Relaxed surfaces of Fe3Co2Si5 (P212121)

Miller indices refer to the conventional cell with roughly a = 4.4 Å, b = 4.4 Å, c = 22.2 Å. A slab's termination, or an adsorbate's site, needn't be the most stable one. Unless it was free, the lattice is the bulk crystal's, which may come from another functional.

A (001) slab (8 Co, 12 Fe and 20 Si atoms, net moment 11.7 μB), relaxed in RPBE with the first 32 atoms held:
40
Lattice="4.467 0 0 0 4.4876 0 0 0 35.3526" pbc="T T F"
Si 2.732 2.934 5.933
Fe 0.493 3.748 5.984
Si 0.681 1.493 6.654
Co 2.844 0.654 6.834
Fe 3.87 2.871 8.06
Si 1.581 3.798 8.205
Si 3.761 0.698 8.993
Fe 1.614 1.624 9.078
Fe 0.619 3.867 10.33
Si 2.939 2.942 10.414
Si 0.706 1.549 11.249
Fe 2.853 0.618 11.338
Co 3.846 2.882 12.591
Si 1.529 3.785 12.658
Si 3.764 0.722 13.475
Fe 1.612 1.631 13.588
Co 0.618 3.874 14.825
Si 2.938 2.95 14.907
Si 0.705 1.538 15.726
Co 2.851 0.614 15.808
Fe 3.846 2.857 17.045
Si 1.53 3.766 17.157
Si 3.763 0.703 17.974
Co 1.612 1.606 18.042
Fe 0.619 3.869 19.295
Si 2.939 2.938 19.383
Si 0.706 1.546 20.218
Fe 2.853 0.62 20.302
Fe 3.848 2.864 21.555
Si 1.528 3.789 21.639
Si 3.761 0.695 22.474
Fe 1.614 1.625 22.562
Co 0.632 3.859 23.811
Si 2.939 2.945 23.9
Si 0.691 1.535 24.711
Fe 2.875 0.615 24.751
Co 3.853 2.958 26.041
Si 1.567 3.81 26.27
Co 1.622 1.581 26.839
Si 3.877 0.754 26.866

A (001) slab with H added as an adsorbate (16 Co, 24 Fe, 1 H and 40 Si atoms, net moment 22.6 μB), relaxed in RPBE with the first 64 atoms held:
81
Lattice="4.467 4.4876 0 -4.467 4.4876 0 0 0 35.3526" pbc="T T F"
Si -0.598 0.75 5.99
Si -0.598 5.238 5.99
Co -2.852 6.063 6.017
Co 1.615 6.063 6.017
Si -2.908 3.804 6.589
Si 1.559 3.804 6.589
Co -0.623 2.954 6.817
Co -0.623 7.442 6.817
Si 0.684 1.53 8.144
Fe -1.599 5.099 8.106
Fe 2.868 5.099 8.106
Si 0.684 6.018 8.144
Si -1.529 2.947 8.969
Co 0.621 3.849 9.037
Si -1.529 7.434 8.969
Co 0.621 8.337 9.037
Fe 1.614 1.625 10.29
Fe 1.614 6.113 10.29
Si -0.706 5.182 10.379
Si 3.761 5.182 10.379
Si -2.939 3.789 11.214
Si 1.528 3.789 11.214
Fe -0.619 2.864 11.298
Fe -0.619 7.352 11.298
Si 0.706 1.546 12.635
Fe -1.614 5.108 12.55
Fe 2.853 5.108 12.55
Si 0.706 6.033 12.635
Si -1.528 2.938 13.47
Si -1.528 7.426 13.47
Fe -3.848 3.869 13.558
Fe 0.619 3.869 13.558
Co -2.855 6.093 14.811
Co 1.612 6.093 14.811
Si -0.704 5.191 14.879
Si 3.763 5.191 14.879
Si -2.937 3.766 15.695
Si 1.53 3.766 15.695
Fe -0.621 2.857 15.808
Fe -0.621 7.345 15.808
Co -1.616 5.101 17.045
Co 2.851 5.101 17.045
Si 0.705 1.538 17.127
Si 0.705 6.026 17.127
Si -1.529 2.95 17.946
Si -1.529 7.437 17.946
Co -3.849 3.874 18.028
Co 0.618 3.874 18.028
Fe 1.612 1.631 19.265
Fe 1.612 6.118 19.265
Si -0.703 0.722 19.377
Si -0.703 5.21 19.377
Si -2.938 3.785 20.194
Si 1.529 3.785 20.194
Co -0.621 2.882 20.262
Co -0.621 7.37 20.262
Fe -1.614 5.106 21.515
Fe 2.853 5.106 21.515
Si 0.706 1.549 21.603
Si 0.706 6.037 21.603
Si -1.528 2.942 22.438
Si -1.528 7.43 22.438
Fe -3.848 3.867 22.523
Fe 0.619 3.867 22.523
Fe 1.633 1.644 23.766
Fe 1.607 6.104 23.778
Si -0.698 0.704 23.868
Si -0.68 5.191 23.876
Si -2.871 3.808 24.626
Fe -0.623 2.855 24.745
Si 1.527 3.798 24.712
Fe -0.586 7.369 24.807
Co -1.618 5.166 26.001
Co 2.861 5.171 26.018
Si 0.702 1.561 26.179
Si 0.693 5.987 26.23
Fe 0.535 8.267 26.85
Si -1.637 2.979 26.887
Si 2.775 2.963 26.949
Fe 0.589 3.791 26.997
H -0.448 3.096 28.122

A (001) slab with H added as an adsorbate (16 Co, 24 Fe, 1 H and 40 Si atoms, net moment 25.1 μB), relaxed in RPBE with the first 64 atoms held:
81
Lattice="4.467 4.4876 0 -4.467 4.4876 0 0 0 35.3526" pbc="T T F"
Si -1.735 2.934 5.933
Si 2.732 2.934 5.933
Fe 0.493 3.748 5.984
Fe 0.493 8.236 5.984
Si 0.681 1.493 6.654
Si 0.681 5.981 6.654
Co -1.623 5.141 6.834
Co 2.844 5.141 6.834
Fe -0.597 2.871 8.06
Fe -0.597 7.359 8.06
Si -2.886 3.798 8.205
Si 1.581 3.798 8.205
Si -0.706 5.186 8.993
Si 3.761 5.186 8.993
Fe 1.614 1.624 9.078
Fe 1.614 6.111 9.078
Fe -3.848 3.867 10.33
Fe 0.619 3.867 10.33
Si -1.528 2.942 10.414
Si -1.528 7.43 10.414
Si 0.706 1.549 11.249
Si 0.706 6.037 11.249
Fe -1.614 5.106 11.338
Fe 2.853 5.106 11.338
Co -0.621 2.882 12.591
Co -0.621 7.37 12.591
Si -2.938 3.785 12.658
Si 1.529 3.785 12.658
Si -0.703 0.722 13.475
Si -0.703 5.21 13.475
Fe 1.612 1.631 13.588
Fe 1.612 6.118 13.588
Co -3.849 3.874 14.825
Co 0.618 3.874 14.825
Si -1.529 2.95 14.907
Si -1.529 7.437 14.907
Si 0.705 1.538 15.726
Si 0.705 6.026 15.726
Co -1.616 5.101 15.808
Co 2.851 5.101 15.808
Fe -0.621 2.857 17.045
Fe -0.621 7.345 17.045
Si -2.937 3.766 17.157
Si 1.53 3.766 17.157
Si -0.704 5.191 17.974
Si 3.763 5.191 17.974
Co -2.855 6.093 18.042
Co 1.612 6.093 18.042
Fe -3.848 3.869 19.295
Fe 0.619 3.869 19.295
Si -1.528 2.938 19.383
Si -1.528 7.426 19.383
Si 0.706 1.546 20.218
Si 0.706 6.033 20.218
Fe -1.614 5.108 20.302
Fe 2.853 5.108 20.302
Fe -0.619 2.864 21.555
Si -2.939 3.789 21.639
Si 1.528 3.789 21.639
Fe -0.619 7.352 21.555
Si -0.706 5.182 22.474
Si 3.761 5.182 22.474
Fe 1.614 1.625 22.562
Fe 1.614 6.113 22.562
Co 0.63 3.859 23.812
Co 0.626 8.341 23.803
Si -1.526 2.946 23.904
Si 2.929 2.943 23.903
Si 0.701 1.526 24.718
Si 0.68 6.019 24.702
Fe -1.606 5.1 24.787
Fe 2.872 5.111 24.751
Co -0.59 2.93 26.049
Co -0.62 7.43 26.026
Si -2.923 3.789 26.229
Si 1.571 3.802 26.266
Si -0.622 0.734 26.897
Si -0.598 5.234 26.913
Co 1.609 6.058 26.851
Co -2.863 6.052 26.981
H -1.82 5.362 28.089

A (001) slab with H added as an adsorbate (16 Co, 24 Fe, 1 H and 40 Si atoms, net moment 23 μB), relaxed in RPBE with the first 64 atoms held:
81
Lattice="4.467 4.4876 0 -4.467 4.4876 0 0 0 35.3526" pbc="T T F"
Si -0.598 0.75 5.99
Si -0.598 5.238 5.99
Co -2.852 6.063 6.017
Co 1.615 6.063 6.017
Si -2.908 3.804 6.589
Si 1.559 3.804 6.589
Co -0.623 2.954 6.817
Co -0.623 7.442 6.817
Si 0.684 1.53 8.144
Fe -1.599 5.099 8.106
Fe 2.868 5.099 8.106
Si 0.684 6.018 8.144
Si -1.529 2.947 8.969
Co 0.621 3.849 9.037
Si -1.529 7.434 8.969
Co 0.621 8.337 9.037
Fe 1.614 1.625 10.29
Fe 1.614 6.113 10.29
Si -0.706 5.182 10.379
Si 3.761 5.182 10.379
Si -2.939 3.789 11.214
Si 1.528 3.789 11.214
Fe -0.619 2.864 11.298
Fe -0.619 7.352 11.298
Si 0.706 1.546 12.635
Fe -1.614 5.108 12.55
Fe 2.853 5.108 12.55
Si 0.706 6.033 12.635
Si -1.528 2.938 13.47
Si -1.528 7.426 13.47
Fe -3.848 3.869 13.558
Fe 0.619 3.869 13.558
Co -2.855 6.093 14.811
Co 1.612 6.093 14.811
Si -0.704 5.191 14.879
Si 3.763 5.191 14.879
Si -2.937 3.766 15.695
Si 1.53 3.766 15.695
Fe -0.621 2.857 15.808
Fe -0.621 7.345 15.808
Co -1.616 5.101 17.045
Co 2.851 5.101 17.045
Si 0.705 1.538 17.127
Si 0.705 6.026 17.127
Si -1.529 2.95 17.946
Si -1.529 7.437 17.946
Co -3.849 3.874 18.028
Co 0.618 3.874 18.028
Fe 1.612 1.631 19.265
Fe 1.612 6.118 19.265
Si -0.703 0.722 19.377
Si -0.703 5.21 19.377
Si -2.938 3.785 20.194
Si 1.529 3.785 20.194
Co -0.621 2.882 20.262
Co -0.621 7.37 20.262
Fe -1.614 5.106 21.515
Fe 2.853 5.106 21.515
Si 0.706 1.549 21.603
Si 0.706 6.037 21.603
Si -1.528 2.942 22.438
Si -1.528 7.43 22.438
Fe -3.848 3.867 22.523
Fe 0.619 3.867 22.523
Fe -2.837 6.118 23.764
Fe 1.622 6.111 23.772
Si -0.686 0.714 23.861
Si -0.682 5.2 23.88
Si -2.864 3.806 24.644
Si 1.576 3.793 24.671
Fe -0.599 2.88 24.77
Fe -0.574 7.366 24.797
Co 2.861 5.144 25.999
Co -1.624 5.174 26.039
Si 0.661 1.505 26.172
Si 0.706 5.98 26.209
Si -1.686 2.946 26.914
Si 2.729 2.954 26.938
Fe 0.527 3.755 26.931
Fe 0.48 8.241 26.875
H 1.424 3.173 28.158

A (001) slab with N added as an adsorbate (16 Co, 24 Fe, 1 N and 40 Si atoms, net moment 23.1 μB), relaxed in RPBE with the first 64 atoms held:
81
Lattice="4.467 4.4876 0 -4.467 4.4876 0 0 0 35.3526" pbc="T T F"
Si -0.598 0.75 5.99
Si -0.598 5.238 5.99
Co -2.852 6.063 6.017
Co 1.615 6.063 6.017
Si -2.908 3.804 6.589
Si 1.559 3.804 6.589
Co -0.623 2.954 6.817
Co -0.623 7.442 6.817
Si 0.684 1.53 8.144
Fe -1.599 5.099 8.106
Fe 2.868 5.099 8.106
Si 0.684 6.018 8.144
Si -1.529 2.947 8.969
Co 0.621 3.849 9.037
Si -1.529 7.434 8.969
Co 0.621 8.337 9.037
Fe 1.614 1.625 10.29
Fe 1.614 6.113 10.29
Si -0.706 5.182 10.379
Si 3.761 5.182 10.379
Si -2.939 3.789 11.214
Si 1.528 3.789 11.214
Fe -0.619 2.864 11.298
Fe -0.619 7.352 11.298
Si 0.706 1.546 12.635
Fe -1.614 5.108 12.55
Fe 2.853 5.108 12.55
Si 0.706 6.033 12.635
Si -1.528 2.938 13.47
Si -1.528 7.426 13.47
Fe -3.848 3.869 13.558
Fe 0.619 3.869 13.558
Co -2.855 6.093 14.811
Co 1.612 6.093 14.811
Si -0.704 5.191 14.879
Si 3.763 5.191 14.879
Si -2.937 3.766 15.695
Si 1.53 3.766 15.695
Fe -0.621 2.857 15.808
Fe -0.621 7.345 15.808
Co -1.616 5.101 17.045
Co 2.851 5.101 17.045
Si 0.705 1.538 17.127
Si 0.705 6.026 17.127
Si -1.529 2.95 17.946
Si -1.529 7.437 17.946
Co -3.849 3.874 18.028
Co 0.618 3.874 18.028
Fe 1.612 1.631 19.265
Fe 1.612 6.118 19.265
Si -0.703 0.722 19.377
Si -0.703 5.21 19.377
Si -2.938 3.785 20.194
Si 1.529 3.785 20.194
Co -0.621 2.882 20.262
Co -0.621 7.37 20.262
Fe -1.614 5.106 21.515
Fe 2.853 5.106 21.515
Si 0.706 1.549 21.603
Si 0.706 6.037 21.603
Si -1.528 2.942 22.438
Si -1.528 7.43 22.438
Fe -3.848 3.867 22.523
Fe 0.619 3.867 22.523
Si -0.673 5.206 23.844
Fe -2.84 6.117 23.784
Fe 1.631 6.12 23.768
Si -0.684 0.716 23.85
Si 1.602 3.824 24.643
Si -2.904 3.779 24.651
Fe -0.538 2.851 24.812
Fe -0.628 7.37 24.754
Co -1.597 5.102 25.926
Co 2.882 5.179 26.004
Si 0.69 6.047 26.162
Si 0.687 1.482 26.307
Si -1.728 2.932 26.923
Fe 0.432 3.896 26.914
Fe 0.589 8.243 26.875
Si 2.939 3.04 26.959
N 1.437 2.46 27.642

A (001) slab with N added as an adsorbate (16 Co, 24 Fe, 1 N and 40 Si atoms, net moment 21.9 μB), relaxed in RPBE with the first 64 atoms held:
81
Lattice="4.467 4.4876 0 -4.467 4.4876 0 0 0 35.3526" pbc="T T F"
Si -0.598 0.75 5.99
Si -0.598 5.238 5.99
Co -2.852 6.063 6.017
Co 1.615 6.063 6.017
Si -2.908 3.804 6.589
Si 1.559 3.804 6.589
Co -0.623 2.954 6.817
Co -0.623 7.442 6.817
Si 0.684 1.53 8.144
Fe -1.599 5.099 8.106
Fe 2.868 5.099 8.106
Si 0.684 6.018 8.144
Si -1.529 2.947 8.969
Co 0.621 3.849 9.037
Si -1.529 7.434 8.969
Co 0.621 8.337 9.037
Fe 1.614 1.625 10.29
Fe 1.614 6.113 10.29
Si -0.706 5.182 10.379
Si 3.761 5.182 10.379
Si -2.939 3.789 11.214
Si 1.528 3.789 11.214
Fe -0.619 2.864 11.298
Fe -0.619 7.352 11.298
Si 0.706 1.546 12.635
Fe -1.614 5.108 12.55
Fe 2.853 5.108 12.55
Si 0.706 6.033 12.635
Si -1.528 2.938 13.47
Si -1.528 7.426 13.47
Fe -3.848 3.869 13.558
Fe 0.619 3.869 13.558
Co -2.855 6.093 14.811
Co 1.612 6.093 14.811
Si -0.704 5.191 14.879
Si 3.763 5.191 14.879
Si -2.937 3.766 15.695
Si 1.53 3.766 15.695
Fe -0.621 2.857 15.808
Fe -0.621 7.345 15.808
Co -1.616 5.101 17.045
Co 2.851 5.101 17.045
Si 0.705 1.538 17.127
Si 0.705 6.026 17.127
Si -1.529 2.95 17.946
Si -1.529 7.437 17.946
Co -3.849 3.874 18.028
Co 0.618 3.874 18.028
Fe 1.612 1.631 19.265
Fe 1.612 6.118 19.265
Si -0.703 0.722 19.377
Si -0.703 5.21 19.377
Si -2.938 3.785 20.194
Si 1.529 3.785 20.194
Co -0.621 2.882 20.262
Co -0.621 7.37 20.262
Fe -1.614 5.106 21.515
Fe 2.853 5.106 21.515
Si 0.706 1.549 21.603
Si 0.706 6.037 21.603
Si -1.528 2.942 22.438
Si -1.528 7.43 22.438
Fe -3.848 3.867 22.523
Fe 0.619 3.867 22.523
Fe -2.839 6.119 23.767
Fe 1.627 6.117 23.774
Si -0.681 0.728 23.868
Si -0.679 5.194 23.876
Si -2.868 3.813 24.624
Si 1.577 3.794 24.655
Fe -0.602 2.884 24.815
Fe -0.576 7.36 24.765
Co 2.844 5.143 25.998
Co -1.63 5.158 26.019
Si 0.703 1.545 26.176
Si 0.69 6.004 26.221
Fe 0.488 8.281 26.834
Si -1.77 2.884 26.915
Si 2.786 2.929 26.893
Fe 0.604 3.81 26.985
N -0.518 3.275 28.109

A (001) slab with N added as an adsorbate (16 Co, 24 Fe, 1 N and 40 Si atoms, net moment 25 μB), relaxed in RPBE with the first 64 atoms held:
81
Lattice="4.467 4.4876 0 -4.467 4.4876 0 0 0 35.3526" pbc="T T F"
Si -1.735 2.934 5.933
Si 2.732 2.934 5.933
Fe 0.493 3.748 5.984
Fe 0.493 8.236 5.984
Si 0.681 1.493 6.654
Si 0.681 5.981 6.654
Co -1.623 5.141 6.834
Co 2.844 5.141 6.834
Fe -0.597 2.871 8.06
Fe -0.597 7.359 8.06
Si -2.886 3.798 8.205
Si 1.581 3.798 8.205
Si -0.706 5.186 8.993
Si 3.761 5.186 8.993
Fe 1.614 1.624 9.078
Fe 1.614 6.111 9.078
Fe -3.848 3.867 10.33
Fe 0.619 3.867 10.33
Si -1.528 2.942 10.414
Si -1.528 7.43 10.414
Si 0.706 1.549 11.249
Si 0.706 6.037 11.249
Fe -1.614 5.106 11.338
Fe 2.853 5.106 11.338
Co -0.621 2.882 12.591
Co -0.621 7.37 12.591
Si -2.938 3.785 12.658
Si 1.529 3.785 12.658
Si -0.703 0.722 13.475
Si -0.703 5.21 13.475
Fe 1.612 1.631 13.588
Fe 1.612 6.118 13.588
Co -3.849 3.874 14.825
Co 0.618 3.874 14.825
Si -1.529 2.95 14.907
Si -1.529 7.437 14.907
Si 0.705 1.538 15.726
Si 0.705 6.026 15.726
Co -1.616 5.101 15.808
Co 2.851 5.101 15.808
Fe -0.621 2.857 17.045
Fe -0.621 7.345 17.045
Si -2.937 3.766 17.157
Si 1.53 3.766 17.157
Si -0.704 5.191 17.974
Si 3.763 5.191 17.974
Co -2.855 6.093 18.042
Co 1.612 6.093 18.042
Fe -3.848 3.869 19.295
Fe 0.619 3.869 19.295
Si -1.528 2.938 19.383
Si -1.528 7.426 19.383
Si 0.706 1.546 20.218
Si 0.706 6.033 20.218
Fe -1.614 5.108 20.302
Fe 2.853 5.108 20.302
Fe -0.619 2.864 21.555
Si -2.939 3.789 21.639
Si 1.528 3.789 21.639
Fe -0.619 7.352 21.555
Si -0.706 5.182 22.474
Si 3.761 5.182 22.474
Fe 1.614 1.625 22.562
Fe 1.614 6.113 22.562
Co 0.629 3.855 23.818
Co 0.626 8.344 23.809
Si -1.53 2.951 23.886
Si -1.529 7.436 23.878
Si 0.7 1.518 24.696
Si 0.667 6.025 24.717
Fe -1.591 5.095 24.757
Fe 2.841 5.105 24.762
Co -0.599 2.879 25.998
Co -0.639 7.455 26.037
Si -2.902 3.795 26.248
Si 1.61 3.743 26.285
Si -0.595 0.708 26.901
Si -0.757 5.37 26.94
Co -2.898 6.008 26.87
Co 1.677 6.12 26.868
N 0.638 4.54 27.568
